Relaxed surfaces of Cs2RuIr3SiAs3 (P1)

Miller indices refer to the conventional cell with roughly a = 5.7 Å, b = 5.7 Å, c = 7.9 Å, alpha = 68.7°, beta = 90.0°, gamma = 90.0°. A slab's termination, or an adsorbate's site, needn't be the most stable one. Unless it was free, the lattice is the bulk crystal's, which may come from another functional.

A (001) slab (6 As, 4 Cs, 6 Ir, 2 Ru and 2 Si atoms), relaxed in r2SCAN with the first 6 atoms held:
20
Lattice="5.7277 0 0 0.0175 5.7283 0 0 0 31.1782" pbc="T T F"
Si 1.434 4.285 13.127
As 4.317 1.447 13.194
Cs 1.45 1.435 15.579
Cs 4.303 4.297 15.6
As 4.321 1.415 17.943
As 1.43 4.316 17.939
Cs 4.286 1.416 8.529
As 1.418 1.45 10.529
As 4.328 4.277 10.529
Ru 0.021 2.875 11.888
Ir 2.856 2.879 11.884
Ir 0.033 5.711 11.883
Ir 2.866 5.712 11.89
Ru 0.007 0.011 19.289
Ir 2.855 0.015 19.285
Ir 0.022 2.85 19.286
Ir 2.866 2.851 19.291
Si 1.428 1.422 20.541
As 4.328 4.314 20.604
Cs 1.464 4.286 22.699

A (001) slab (6 As, 4 Cs, 6 Ir, 2 Ru and 2 Si atoms), relaxed in r2SCAN with the first 8 atoms held:
20
Lattice="5.7277 0 0 0.0175 5.7283 0 0 0 28.8591" pbc="T T F"
Cs 1.45 1.435 13.239
Cs 4.303 4.297 13.26
As 4.321 1.415 15.603
As 1.43 4.316 15.6
Ir 2.852 0.013 16.95
Ir 0.025 2.852 16.95
Ru 0.01 0.007 16.953
Ir 2.862 2.853 16.955
As 1.422 1.444 8.236
As 4.324 4.279 8.236
Ru 0.011 2.864 9.585
Ir 2.864 2.867 9.59
Ir 0.023 5.718 9.59
Ir 2.875 5.719 9.597
Si 1.433 4.282 10.801
As 4.318 1.447 10.913
Si 1.425 1.419 18.202
As 4.329 4.314 18.258
Cs 4.299 1.441 20.329
Cs 1.456 4.294 20.338
